Relaxed point defects in BaZn2P2 (I4/mmm)

Each is one defect in a periodic cell, named by the atoms that it adds and removes. Nearby atoms may have rearranged, and its site needn't be the most stable one. Unless it was free, the lattice is the bulk crystal's, which may come from another functional.

One P vacancy (Ba12P23Zn24, charge +3), relaxed in r2SCAN:
59
Lattice="8.0059 -8.0059 0 10.0074 2.0015 -6.6394 10.0074 2.0015 6.6394" pbc="T T T"
P 16.018 -4.01 -4.736
P 11.993 0.016 -4.742
Zn 15.788 -6.003 -3.529
Zn 18.01 -3.779 -3.529
Zn 10.01 -0.222 -3.528
Zn 12.229 2.001 -3.529
Zn 12.068 -5.988 -3.323
Zn 10.02 -3.957 -3.337
Zn 22.027 -3.974 -3.272
Zn 7.977 -2.011 -3.269
Zn 12.052 -2.002 -3.254
Zn 20.058 -1.99 -3.257
Zn 17.995 -0.061 -3.325
Zn 5.994 -0.048 -3.26
Zn 14.01 -0.043 -3.255
Zn 15.969 1.99 -3.336
Zn 14.002 -3.975 -3.245
Zn 15.981 -1.992 -3.247
P 10.049 -5.982 -1.921
P 17.992 1.957 -1.921
P 14.15 -6.016 -1.832
P 18.02 -2.141 -1.832
P 6.001 -2.032 -1.84
P 14.017 -2.009 -1.804
P 22.046 -2.001 -1.842
P 10.016 -1.872 -1.841
P 13.88 1.992 -1.842
Ba 8.017 -4.003 -0.091
Ba 24.017 -4.01 -0.093
Ba 4.013 -0.006 -0.097
Ba 20.02 -0.016 -0.098
Ba 11.995 -4.015 0.012
Ba 16.028 0.009 0.013
Ba 15.941 -3.93 0.138
Ba 20.089 -3.922 0.137
Ba 7.932 -0.075 0.135
Ba 12.076 -0.075 0.142
P 18.009 -5.999 1.751
P 9.983 -6.023 1.897
P 13.953 -6.012 1.887
P 5.961 -2.038 1.917
P 9.989 -2.05 1.897
P 14.002 -1.992 1.912
P 22.054 -1.96 1.918
P 18.019 -1.944 1.891
P 14.06 2.02 1.894
P 18.033 2.025 1.897
Zn 16.009 -6.029 3.256
Zn 14.021 -4 3.332
Zn 18.035 -4.002 3.262
Zn 12.004 -2.006 3.337
Zn 16.01 -2.016 3.336
Zn 9.993 0.006 3.267
Zn 14.016 0.004 3.336
Zn 12.007 2.015 3.264
P 16.058 -4.054 4.723
P 11.98 0.03 4.728
Ba 18.002 -5.991 6.612
Ba 14.026 -2.021 6.613

One P vacancy (Ba12P23Zn24, charge +1), loosely relaxed in r2SCAN:
59
Lattice="8.0059 -8.0059 0 10.0074 2.0015 -6.6394 10.0074 2.0015 6.6394" pbc="T T T"
P 16.021 -4.013 -4.759
P 11.983 0.024 -4.764
Zn 12.071 -5.996 -3.319
Zn 16.131 -5.999 -3.32
Zn 18.005 -4.118 -3.319
Zn 10.012 -3.953 -3.319
Zn 14.034 -4.021 -3.299
Zn 21.982 -4.024 -3.309
Zn 8.03 -1.97 -3.309
Zn 12.014 -1.972 -3.304
Zn 16.027 -2.023 -3.298
Zn 20.013 -2.021 -3.297
Zn 18.007 -0.062 -3.319
Zn 6.028 0.002 -3.3
Zn 13.98 -0.007 -3.31
Zn 10.006 0.12 -3.329
Zn 11.885 2.005 -3.325
Zn 15.964 1.993 -3.317
P 10.046 -5.985 -1.918
P 14.142 -6.02 -1.858
P 18.027 -2.13 -1.857
P 6.015 -2.018 -1.866
P 14.023 -2.015 -1.87
P 22.035 -2.012 -1.864
P 10.026 -1.87 -1.869
P 13.88 1.981 -1.873
P 17.995 1.959 -1.917
Ba 4.015 -4 -0.001
Ba 8 -3.988 0.002
Ba 11.995 -4.013 -0.023
Ba 20.079 -3.96 0.041
Ba 24.013 -4.011 0.001
Ba 15.946 -3.933 0.049
Ba 7.951 -0.075 0.041
Ba 12.088 -0.067 0.049
Ba 4.003 -0.012 -0.017
Ba 16.017 0.019 -0.023
Ba 20.016 0.008 -0.017
P 18.002 -5.996 1.759
P 9.973 -6.014 1.884
P 13.967 -6.014 1.881
P 5.981 -2.015 1.9
P 9.994 -2.029 1.879
P 14.009 -1.998 1.889
P 18.018 -1.96 1.882
P 22.031 -1.975 1.9
P 14.04 2.017 1.88
P 18.025 2.033 1.882
Zn 16.002 -6.032 3.266
Zn 14.014 -4.013 3.327
Zn 18.036 -3.996 3.268
Zn 12.002 -2.026 3.322
Zn 16.02 -2.006 3.332
Zn 10.003 0.004 3.263
Zn 14.032 0.009 3.325
Zn 12.005 2.005 3.26
P 16.054 -4.05 4.726
P 11.991 0.016 4.713
Ba 10.005 1.994 6.605

One P vacancy (Ba12P23Zn24, charge +2, atomic moments summing to 0.4 μB), loosely relaxed in r2SCAN:
59
Lattice="8.0059 -8.0059 0 10.0074 2.0015 -6.6394 10.0074 2.0015 6.6394" pbc="T T T"
P 16.025 -4.014 -4.752
P 11.987 0.019 -4.758
Zn 15.993 -5.999 -3.415
Zn 18.01 -3.99 -3.406
Zn 10.007 -0.005 -3.407
Zn 12.013 1.996 -3.408
Zn 12.071 -5.988 -3.32
Zn 10.015 -3.953 -3.329
Zn 14.02 -3.997 -3.283
Zn 21.998 -4.01 -3.289
Zn 8.01 -1.987 -3.288
Zn 12.024 -1.98 -3.288
Zn 16.011 -2.015 -3.28
Zn 20.028 -2.01 -3.283
Zn 18 -0.065 -3.318
Zn 6.015 -0.012 -3.283
Zn 13.993 -0.02 -3.291
Zn 15.965 1.989 -3.327
P 10.051 -5.978 -1.916
P 14.153 -6.013 -1.853
P 18.025 -2.145 -1.85
P 6.009 -2.022 -1.856
P 22.038 -2.009 -1.856
P 10.022 -1.864 -1.859
P 13.873 1.984 -1.861
P 17.987 1.955 -1.914
P 14.018 -2.01 -1.847
Ba 8.01 -3.99 -0.037
Ba 12.002 -4.01 -0.018
Ba 24.012 -4.011 -0.038
Ba 4.022 -0.014 -0.043
Ba 16.02 0 -0.018
Ba 20.017 -0.012 -0.043
Ba 15.946 -3.926 0.081
Ba 20.077 -3.94 0.079
Ba 7.934 -0.074 0.078
Ba 12.082 -0.069 0.081
P 18.006 -5.999 1.765
P 9.98 -6.024 1.89
P 13.961 -6.013 1.887
P 5.975 -2.029 1.906
P 9.99 -2.038 1.889
P 14.004 -1.994 1.904
P 18.019 -1.952 1.887
P 22.041 -1.967 1.904
P 14.049 2.021 1.888
P 18.032 2.026 1.889
Zn 16.004 -6.03 3.269
Zn 14.015 -4.009 3.332
Zn 18.036 -3.997 3.269
Zn 12.001 -2.018 3.331
Zn 16.017 -2.007 3.336
Zn 9.994 0.002 3.273
Zn 14.025 0.011 3.333
Zn 12.009 2.012 3.27
P 16.055 -4.049 4.727
P 11.985 0.022 4.724
Ba 18.005 -6.001 6.606
Ba 14.031 -2.01 6.612

One interstitial P atom (Ba12P25Zn24, charge +1), loosely relaxed in r2SCAN:
61
Lattice="8.0059 -8.0059 0 10.0074 2.0015 -6.6394 10.0074 2.0015 6.6394" pbc="T T T"
P 16.012 -3.95 -4.795
P 12.07 -0.007 -4.803
Zn 13.981 -4.048 -3.378
Zn 11.993 -2.042 -3.381
Zn 16.03 -5.827 -3.29
Zn 18.033 -3.973 -3.34
Zn 22.004 -4.037 -3.324
Zn 8.026 -2.042 -3.306
Zn 16.002 -2.007 -3.328
Zn 20.016 -2.016 -3.324
Zn 18.025 -0.055 -3.328
Zn 10.174 -0.019 -3.304
Zn 14.016 -0.035 -3.337
Zn 12.059 2.006 -3.346
P 13.938 -2.101 -1.952
P 18.184 2.122 -2.038
P 10.032 -6.015 -1.858
P 14.039 -6.017 -1.896
P 21.99 -2.064 -1.87
P 6.042 -1.987 -1.897
P 10.013 -2.021 -1.892
P 17.999 -2.012 -1.87
P 10.038 1.99 -1.91
P 14.036 1.953 -1.874
Ba 8.061 -7.967 -0.001
Ba 16.02 -4.102 0.017
Ba 19.988 -4.054 0
Ba 4.035 -3.995 -0.002
Ba 8.02 -3.992 0
Ba 12.018 -4.019 0
Ba 23.882 -3.922 -0.003
Ba 15.615 -0.411 -0.001
Ba 20.125 -0.157 0
Ba 4.039 -0.004 -0.002
Ba 7.974 -0.044 -0.001
Ba 11.939 -0.009 -0.015
P 17.621 1.584 0
P 10.017 -6 1.855
P 14.008 -6.019 1.888
P 18.021 -5.995 1.909
P 13.931 -2.092 1.947
P 6.04 -1.986 1.893
P 10.013 -1.991 1.893
P 17.987 -1.995 1.87
P 21.975 -2.047 1.865
P 14.02 1.969 1.869
P 18.151 2.16 2.037
Zn 16.01 -5.856 3.296
Zn 18.04 -3.969 3.341
Zn 22.021 -4.02 3.319
Zn 15.994 -2.016 3.329
Zn 20.004 -2.033 3.321
Zn 5.983 0 3.299
Zn 10.198 -0.002 3.295
Zn 14.027 -0.026 3.325
Zn 12.055 2 3.339
Zn 15.977 1.997 3.327
Zn 13.988 -4.041 3.377
Zn 11.983 -2.05 3.371
P 16.024 -3.961 4.797
P 12.083 -0.02 4.792

One interstitial P atom (Ba12P25Zn24, charge +3), loosely relaxed in r2SCAN:
61
Lattice="8.0059 -8.0059 0 10.0074 2.0015 -6.6394 10.0074 2.0015 6.6394" pbc="T T T"
Ba 14.047 -2.019 -6.586
P 15.983 -4.088 -4.765
P 11.908 0.005 -4.836
Zn 11.941 -2.008 -3.46
Zn 13.92 -4.041 -3.402
Zn 13.9 -0.016 -3.438
Zn 11.948 2.034 -3.43
Zn 18.028 -3.967 -3.311
Zn 15.996 -2.047 -3.343
Zn 18 -0.007 -3.286
Zn 10.094 -4.004 -3.189
Zn 5.93 -0.017 -3.235
Zn 10.093 -0.013 -3.172
Zn 16.018 -5.798 -3.084
Zn 8.054 -1.99 -2.82
P 13.9 -2.072 -2.015
P 22.1 -2.059 -1.988
P 13.911 2.032 -2.023
P 10.082 -6.023 -1.868
P 13.98 -6.017 -1.903
P 18.004 -2.017 -1.857
P 10.031 2.006 -1.858
P 18.009 2.003 -1.876
P 5.953 -2.001 -1.806
P 10.125 -2.011 -1.761
Ba 15.577 -0.014 -0.543
Ba 20.343 -0.002 -0.46
Ba 20.053 -3.995 -0.073
Ba 24.007 -4.032 -0.076
Ba 12.059 -4.01 0.024
Ba 16.038 -3.958 0.034
Ba 3.97 -0.01 0.028
Ba 20.01 3.971 0.006
Ba 8.029 -4.017 0.091
Ba 7.976 0.043 0.094
Ba 11.956 0.012 0.064
P 17.901 0.009 1.169
P 9.957 -5.971 1.825
P 14.028 -6.006 1.819
P 14.08 -1.982 1.824
P 21.924 -2.006 1.8
P 14.089 2.029 1.796
P 18.025 -5.908 1.884
P 5.984 -2.023 1.898
P 9.999 -1.963 1.906
P 18.059 -1.906 2.108
P 18.087 1.919 2.102
Zn 11.995 -6.005 3.206
Zn 14.06 -4.018 3.242
Zn 22.023 -4 3.226
Zn 12.078 -2.01 3.238
Zn 14.077 0.023 3.185
Zn 12.093 2.011 3.241
Zn 15.986 -6.036 3.321
Zn 10.017 -4.001 3.29
Zn 5.993 0.022 3.27
Zn 10.031 0.054 3.308
Zn 15.928 -1.986 3.433
Zn 18.059 -4.194 3.562
P 12.111 0.044 4.647
P 16.022 -3.992 4.767

One interstitial P atom (Ba12P25Zn24, charge -1), loosely relaxed in r2SCAN:
61
Lattice="8.0059 -8.0059 0 10.0074 2.0015 -6.6394 10.0074 2.0015 6.6394" pbc="T T T"
Ba 14.002 -1.99 -6.607
P 16.064 -4.054 -4.701
P 11.965 0.047 -4.701
Zn 15.799 -6.127 -3.518
Zn 18.134 -3.795 -3.516
Zn 9.893 -0.209 -3.515
Zn 12.226 2.119 -3.514
Zn 11.957 -6.01 -3.285
Zn 10.009 -4.057 -3.282
Zn 14.024 -4.001 -3.257
Zn 12.016 -1.987 -3.256
Zn 16.016 -2.016 -3.262
Zn 14.002 -0.008 -3.255
Zn 18.015 0.058 -3.28
Zn 16.063 2.007 -3.287
P 9.937 -6.07 -1.893
P 13.882 -6.038 -1.906
P 9.984 -2.119 -1.897
P 18.05 -1.873 -1.906
P 14.13 2.028 -1.897
P 18.078 2.075 -1.892
P 18.752 -5.259 -1.809
P 6.007 -2.016 -1.846
P 14.017 -2.005 -1.829
P 22.029 -1.999 -1.844
P 9.264 1.267 -1.807
Ba 16.167 -4.151 -0.193
Ba 11.874 0.138 -0.162
Ba 8.036 -4.023 -0.058
Ba 24.049 -4.035 -0.058
Ba 3.985 0.04 -0.079
Ba 19.971 0.026 -0.08
Ba 12.094 -3.915 -0.016
Ba 15.93 -0.08 -0.016
Ba 20.168 -3.847 0.398
Ba 7.84 -0.164 0.408
P 10.145 -5.878 1.737
P 17.886 1.862 1.736
P 14.031 -5.984 1.875
P 5.937 -2.075 1.929
P 10.031 -1.98 1.884
P 14.003 -1.992 1.886
P 17.999 -2.025 1.876
P 22.092 -1.933 1.931
P 10.011 1.997 1.86
P 13.993 1.977 1.882
Zn 12.055 -5.955 3.322
Zn 16.024 -5.962 3.314
Zn 10.065 -3.964 3.322
Zn 14.019 -3.98 3.332
Zn 17.973 -4.019 3.316
Zn 12.024 -1.996 3.337
Zn 15.995 -2.013 3.327
Zn 10.052 0.021 3.318
Zn 14.008 -0.018 3.341
Zn 17.971 -0.046 3.32
Zn 15.973 1.941 3.324
Zn 11.994 1.956 3.315
P 15.993 -3.983 4.784
P 12.03 -0.019 4.799
Ba 18.004 -6.002 6.633

One interstitial P atom (Ba12P25Zn24, charge +2, atomic moments summing to 0.6 μB), loosely relaxed in r2SCAN:
61
Lattice="8.0059 -8.0059 0 10.0074 2.0015 -6.6394 10.0074 2.0015 6.6394" pbc="T T T"
Ba 14.051 -2.033 -6.597
P 15.995 -4.095 -4.753
P 11.923 0.008 -4.84
Zn 11.934 -2.009 -3.458
Zn 13.923 -4.042 -3.404
Zn 13.908 -0.016 -3.438
Zn 11.954 2.031 -3.424
Zn 18.035 -3.98 -3.307
Zn 16.001 -2.055 -3.336
Zn 18.005 -0.005 -3.288
Zn 10.076 -4.018 -3.226
Zn 5.938 -0.002 -3.244
Zn 10.064 -0.005 -3.216
Zn 16.008 -5.806 -3.053
Zn 8.024 -1.994 -2.837
P 13.911 -2.065 -2.009
P 22.101 -2.053 -1.993
P 13.924 2.037 -2.014
P 10.078 -6.025 -1.863
P 13.967 -6.006 -1.875
P 18.018 -2.023 -1.857
P 18.015 2.01 -1.874
P 5.942 -2.003 -1.794
P 10.102 -2.012 -1.785
P 10.035 2.003 -1.849
Ba 15.628 -0.007 -0.498
Ba 20.365 -0.001 -0.454
Ba 24 -4.03 -0.051
Ba 12.054 -4.013 0.011
Ba 20.045 -3.988 -0.046
Ba 16.036 -3.939 0.044
Ba 3.963 0 0.01
Ba 11.944 0.023 0.045
Ba 20.01 3.958 0.021
Ba 8.032 -4.028 0.078
Ba 7.986 0.05 0.077
P 17.945 0.004 1.196
P 9.961 -5.971 1.82
P 14.03 -6.008 1.816
P 14.076 -1.988 1.813
P 21.943 -2.006 1.793
P 14.073 2.024 1.792
P 18.017 -5.897 1.883
P 5.996 -2.027 1.9
P 9.993 -1.958 1.896
P 18.029 -1.936 2.102
P 18.03 1.945 2.097
Zn 11.997 -6.004 3.203
Zn 14.067 -4.018 3.245
Zn 22.024 -4 3.231
Zn 12.082 -2.004 3.216
Zn 14.092 0.017 3.185
Zn 12.09 2.017 3.238
Zn 15.984 -6.03 3.32
Zn 10.019 -4.002 3.284
Zn 5.995 0.023 3.272
Zn 10.029 0.064 3.3
Zn 15.949 -2.002 3.421
Zn 18.044 -4.18 3.581
P 12.109 0.041 4.638
P 16.01 -4.011 4.794

One interstitial Ba atom (Ba13P24Zn24, charge +2), loosely relaxed in r2SCAN:
61
Lattice="8.0059 -8.0059 0 10.0074 2.0015 -6.6394 10.0074 2.0015 6.6394" pbc="T T T"
Ba 9.977 1.969 -6.601
P 15.994 -4.105 -4.815
P 11.869 0.002 -4.821
Zn 16.011 -2.171 -3.518
Zn 13.808 -0.005 -3.535
Zn 13.967 -4.077 -3.397
Zn 18.041 -4.066 -3.359
Zn 11.951 -2.031 -3.398
Zn 11.942 2.046 -3.387
Zn 11.98 -5.945 -3.206
Zn 16.052 -5.926 -3.164
Zn 10.074 -4.052 -3.176
Zn 10.065 0.029 -3.166
Zn 8.208 -1.996 -3.03
Zn 6.002 0.172 -3.044
P 13.971 -2.07 -2.033
P 18.07 -2.061 -2.004
P 18.083 2.041 -2.038
P 13.938 2.07 -2.036
P 18.069 -5.974 -1.789
P 21.984 -2.062 -1.787
P 6.027 -2.025 -1.832
P 10.028 -6.027 -1.727
P 14.026 -5.901 -1.748
P 10.146 -2.005 -1.744
Ba 15.981 0.031 -1.444
Ba 23.987 -4.092 0.046
Ba 8.016 -4.011 0.04
Ba 12.039 -3.968 0.038
Ba 20.018 -3.998 0.039
Ba 16.036 -3.909 0.031
Ba 23.964 -0.05 0.039
Ba 3.993 0.008 0.036
Ba 8.055 0.047 0.038
Ba 12.099 0.024 0.044
Ba 19.926 -0.03 0.032
Ba 16.039 -0.035 1.521
P 9.987 -5.985 1.803
P 14.005 -5.864 1.82
P 10.112 -1.985 1.826
P 18.044 -5.946 1.866
P 5.981 -1.978 1.907
P 21.959 -2.033 1.866
P 18.084 -2.072 2.114
P 13.938 -2.041 2.114
P 13.952 2.059 2.079
P 18.051 2.073 2.111
Zn 8.179 -2.008 3.121
Zn 6.012 0.199 3.1
Zn 16.038 -5.942 3.24
Zn 10.082 0.041 3.24
Zn 11.961 -5.943 3.254
Zn 10.068 -4.036 3.283
Zn 11.949 2.028 3.435
Zn 13.978 -4.061 3.476
Zn 18.059 -4.069 3.466
Zn 11.931 -2.047 3.479
Zn 16.002 -2.205 3.613
Zn 13.838 0.001 3.597
P 16.014 -4.143 4.899
P 11.904 -0.019 4.893

One interstitial Zn atom (Ba12P24Zn25, charge +2), loosely relaxed in r2SCAN:
61
Lattice="8.0059 -8.0059 0 10.0074 2.0015 -6.6394 10.0074 2.0015 6.6394" pbc="T T T"
P 16.01 -4.003 -4.777
P 12.01 -0.005 -4.781
Zn 17.999 -0.156 -3.395
Zn 15.9 1.983 -3.383
Zn 14.003 -4.036 -3.325
Zn 18.029 -4.012 -3.324
Zn 22.012 -4.031 -3.315
Zn 12.013 -2.018 -3.324
Zn 15.993 -2.034 -3.32
Zn 20.024 -2.011 -3.315
Zn 10.123 -0.022 -3.252
Zn 13.984 -0.04 -3.317
Zn 12.034 2.002 -3.326
Zn 16.026 -5.893 -3.244
P 18.029 1.964 -2.151
P 10.045 -6.005 -1.891
P 14.021 -6.036 -1.87
P 13.99 -2.058 -1.888
P 6.011 -2.032 -1.877
P 10.01 -2.026 -1.871
P 18.015 -2.045 -1.867
P 22.025 -2.032 -1.899
P 10.022 1.973 -1.875
P 14.009 1.964 -1.861
Ba 8.219 -7.814 -0.004
Ba 15.998 -4.063 -0.003
Ba 19.964 -4.072 -0.002
Ba 4.056 -3.971 -0.003
Ba 8.01 -3.98 -0.003
Ba 12.017 -4.019 -0.002
Ba 23.812 -3.815 0.001
Ba 15.799 -0.235 -0.003
Ba 20.224 -0.23 -0.007
Ba 4.046 -0.019 -0.004
Ba 8.006 -0.022 -0.002
Ba 11.97 -0.033 0
Zn 18.014 1.982 -0.001
P 10.029 -5.988 1.885
P 14.006 -6.023 1.868
P 5.992 -2.013 1.874
P 9.994 -2.01 1.87
P 13.975 -2.043 1.887
P 17.996 -2.022 1.859
P 22.007 -2.012 1.896
P 10 1.992 1.87
P 13.989 1.984 1.862
P 17.996 1.996 2.154
Zn 16.01 -5.913 3.247
Zn 10.138 -0.008 3.247
Zn 14.016 -4.023 3.324
Zn 18.037 -4.001 3.319
Zn 22.028 -4.012 3.312
Zn 11.999 -2.033 3.323
Zn 15.988 -2.042 3.316
Zn 20.009 -2.025 3.313
Zn 13.993 -0.033 3.316
Zn 12.021 1.995 3.319
Zn 18.017 -0.132 3.385
Zn 15.875 1.971 3.393
P 16.03 -4.023 4.775
P 12.029 -0.024 4.775

P in place of one Ba atom (Ba11P25Zn24, charge -1), loosely relaxed in r2SCAN:
60
Lattice="8.0059 -8.0059 0 10.0074 2.0015 -6.6394 10.0074 2.0015 6.6394" pbc="T T T"
P 15.943 -3.985 -4.721
P 12.017 -0.06 -4.709
Zn 12.103 -6.059 -3.311
Zn 16.014 -6.014 -3.344
Zn 13.997 -4.004 -3.267
Zn 17.962 -4.022 -3.333
Zn 9.929 -3.928 -3.285
Zn 12.01 -2.007 -3.253
Zn 15.969 -2.017 -3.289
Zn 13.99 -0.064 -3.282
Zn 9.986 -0.002 -3.341
Zn 11.994 1.961 -3.335
P 21.974 -2.072 -1.991
P 5.946 -2.071 -1.873
P 18.017 -2.013 -1.888
P 17.974 1.945 -1.948
P 10.013 2.004 -1.893
P 14.004 1.979 -1.892
P 9.985 -6.048 -1.831
P 14.024 -6.044 -1.847
P 9.976 -1.993 -1.835
P 14.005 -2.03 -1.791
P 9.084 -6.937 -0.006
Ba 7.879 -4.076 -0.014
Ba 24.37 -4.056 -0.018
Ba 11.992 -4.014 -0.007
Ba 16.043 -4.047 -0.003
Ba 20.105 -3.91 -0.008
Ba 3.924 -0.138 -0.002
Ba 7.955 -0.061 -0.008
Ba 23.897 -0.112 -0.009
Ba 11.962 0.024 -0.011
Ba 15.983 -0.033 -0.007
Ba 19.974 0.351 0.002
P 9.966 -6.022 1.818
P 14.019 -6.04 1.816
P 9.97 -1.99 1.827
P 13.985 -2.009 1.776
P 5.937 -2.064 1.855
P 17.996 -2.011 1.878
P 10.014 2.003 1.878
P 13.997 2.009 1.875
P 17.963 1.961 1.928
P 21.947 -2.042 1.973
Zn 14.005 -4.005 3.235
Zn 12.007 -2.019 3.247
Zn 12.087 -6.086 3.272
Zn 16.01 -6.035 3.321
Zn 17.971 -4.024 3.321
Zn 9.946 -3.904 3.299
Zn 7.953 -2.032 3.268
Zn 15.954 -2.027 3.265
Zn 5.986 -0.055 3.272
Zn 10.002 -0.003 3.328
Zn 13.998 -0.044 3.273
Zn 17.965 -0.017 3.348
Zn 11.993 1.946 3.324
Zn 15.981 1.945 3.35
P 15.952 -4 4.692
P 12.029 -0.076 4.705

P in place of one Zn atom (Ba12P25Zn23, charge +3), relaxed in r2SCAN:
60
Lattice="8.0059 -8.0059 0 10.0074 2.0015 -6.6394 10.0074 2.0015 6.6394" pbc="T T T"
P 12.026 0.015 -4.803
P 16.243 -3.994 -4.618
Zn 10.008 0.028 -3.449
Zn 15.899 -6.124 -3.321
Zn 12.038 -5.997 -3.299
Zn 10.056 -3.952 -3.32
P 18.012 -4.004 -3.321
Zn 12.047 -1.97 -3.321
Zn 15.913 -1.882 -3.316
Zn 14.004 -0.006 -3.322
Zn 12.125 1.901 -3.323
Zn 15.986 1.982 -3.322
Zn 14.044 -4.005 -3.19
Zn 21.983 -4.008 -3.18
P 18.022 -5.772 -2.022
P 18.018 -2.245 -2.022
P 10.028 -5.969 -1.869
P 6.023 -2.016 -1.896
P 10.028 -1.873 -1.909
P 18.013 1.856 -1.913
P 14.034 -6.031 -1.833
P 14.027 -1.985 -1.839
P 22.01 -1.991 -1.833
P 14.011 1.971 -1.838
Ba 8.017 -3.964 -0.128
Ba 4.005 -0.021 -0.066
Ba 12.011 -3.957 -0.041
Ba 24.006 -4.039 -0.034
Ba 7.971 -0.001 0.03
Ba 20.068 0.001 0.036
Ba 15.967 -4.008 0.127
Ba 20.062 -3.999 0.126
Ba 12.035 -0.002 0.061
Ba 15.982 0.006 0.062
P 5.975 -1.997 1.835
P 10.019 -2.006 1.831
P 17.991 2.021 1.829
P 13.867 -6 1.911
P 17.964 -6.001 1.879
P 14.007 -1.995 1.89
P 18.048 -1.981 1.866
P 22.147 -1.985 1.909
P 13.996 2.022 1.89
P 9.766 -6.001 2.021
Zn 8.001 -2.038 3.179
Zn 15.959 -6.059 3.32
Zn 13.996 -3.994 3.342
Zn 18.023 -3.988 3.321
Zn 10.128 -3.886 3.316
Zn 12.029 -1.98 3.319
Zn 16.018 -2.013 3.312
Zn 10.014 -0.016 3.302
Zn 14.017 0.011 3.318
Zn 18.024 0.026 3.297
Zn 11.998 2.009 3.322
Zn 15.982 1.972 3.316
P 12.015 -0.002 4.748
P 16.014 -4.052 4.762
Ba 10.008 1.959 6.509
Ba 14.001 -1.978 6.575

P in place of one Zn atom (Ba12P25Zn23, charge +1), loosely relaxed in r2SCAN:
60
Lattice="8.0059 -8.0059 0 10.0074 2.0015 -6.6394 10.0074 2.0015 6.6394" pbc="T T T"
P 12.02 -0.009 -4.783
P 16.1 -4.002 -4.647
Zn 10.009 -0.022 -3.386
Zn 15.933 -6.085 -3.321
Zn 12.014 -6.008 -3.304
Zn 10.016 -3.999 -3.32
Zn 13.997 -3.999 -3.259
P 18.013 -4.005 -3.318
Zn 22.026 -4.002 -3.267
Zn 12.015 -1.996 -3.321
Zn 15.941 -1.918 -3.312
Zn 14.013 0.002 -3.324
Zn 12.091 1.928 -3.329
P 18.015 -5.926 -1.994
P 18.018 -2.09 -1.981
P 10.011 -6.007 -1.867
P 14.005 -6.004 -1.854
P 6.004 -2.001 -1.881
P 10.003 -1.975 -1.893
P 14.001 -1.988 -1.861
P 22.034 -2.001 -1.859
P 14.023 2.001 -1.862
P 18.015 1.97 -1.891
Ba 8.01 -3.959 -0.077
Ba 4.015 -3.985 -0.004
Ba 11.991 -3.979 -0.002
Ba 24.021 -4.011 -0.005
Ba 4.007 0 -0.012
Ba 7.993 0.001 0.002
Ba 12.032 0.007 0
Ba 16.006 -0.002 0.011
Ba 20.038 -0.02 -0.001
Ba 15.975 -3.986 0.074
Ba 20.048 -3.989 0.077
P 13.978 -5.999 1.888
P 18.011 -5.994 1.869
P 6.007 -1.989 1.859
P 10.01 -1.984 1.856
P 13.996 -1.996 1.873
P 18.014 -1.999 1.868
P 22.049 -2.006 1.89
P 14.01 2.003 1.88
P 18.008 1.994 1.852
P 9.912 -6.004 1.98
Zn 16.001 -6.015 3.318
Zn 14.013 -3.992 3.329
Zn 18.017 -3.999 3.32
Zn 10.099 -3.916 3.316
Zn 8.011 -1.993 3.264
Zn 12.023 -1.987 3.318
Zn 16.001 -2 3.316
Zn 6.004 0 3.315
Zn 10.017 0.004 3.309
Zn 14.01 0.002 3.32
Zn 18.006 0.002 3.302
Zn 12.01 1.99 3.32
Zn 15.993 1.987 3.321
P 16.021 -4.005 4.769
P 12.012 -0.014 4.765
Ba 10.023 1.956 6.565

P in place of one Zn atom (Ba12P25Zn23, charge +2, atomic moments summing to 0.5 μB), loosely relaxed in r2SCAN:
60
Lattice="8.0059 -8.0059 0 10.0074 2.0015 -6.6394 10.0074 2.0015 6.6394" pbc="T T T"
P 12.024 0.003 -4.793
P 16.188 -4.002 -4.626
Zn 10.009 0.016 -3.422
Zn 15.913 -6.107 -3.321
Zn 12.03 -5.999 -3.299
Zn 10.041 -3.973 -3.324
P 18.017 -3.998 -3.322
Zn 12.033 -1.978 -3.318
Zn 15.923 -1.899 -3.32
Zn 14.01 -0.001 -3.322
Zn 12.11 1.911 -3.324
Zn 15.994 1.988 -3.323
Zn 14.03 -3.999 -3.222
Zn 21.995 -4.006 -3.218
P 18.017 -5.828 -2.016
P 18.014 -2.18 -2.007
P 10.019 -5.985 -1.871
P 6.013 -2.008 -1.891
P 10.014 -1.916 -1.906
P 18.011 1.902 -1.902
P 14.022 -6.014 -1.841
P 14.016 -1.985 -1.849
P 22.02 -1.994 -1.845
P 14.016 1.986 -1.846
Ba 8.012 -3.958 -0.101
Ba 12.002 -3.97 -0.023
Ba 24.022 -4.022 -0.02
Ba 4.014 -0.008 -0.034
Ba 7.978 -0.01 0.02
Ba 12.033 0.007 0.028
Ba 16.006 -0.013 0.036
Ba 20.031 -0.01 0.024
Ba 15.964 -3.977 0.105
Ba 20.057 -3.994 0.104
P 5.988 -1.993 1.843
P 10.016 -1.997 1.841
P 18 2.007 1.84
P 13.917 -6.003 1.902
P 17.986 -6.001 1.877
P 14 -1.998 1.882
P 18.033 -1.992 1.869
P 22.105 -1.991 1.902
P 14.004 2.013 1.889
P 9.828 -6.006 2.002
Zn 8.003 -2.02 3.21
Zn 15.975 -6.046 3.322
Zn 14.001 -3.996 3.335
Zn 18.018 -3.996 3.319
Zn 10.114 -3.899 3.316
Zn 12.026 -1.986 3.316
Zn 16.008 -2.007 3.313
Zn 10.013 -0.012 3.305
Zn 14.013 0.004 3.317
Zn 18.016 0.016 3.295
Zn 12.003 1.998 3.322
Zn 15.989 1.982 3.32
P 16.016 -4.03 4.762
P 12.014 -0.012 4.754
Ba 10.006 1.961 6.538
Ba 14.033 -1.983 6.61
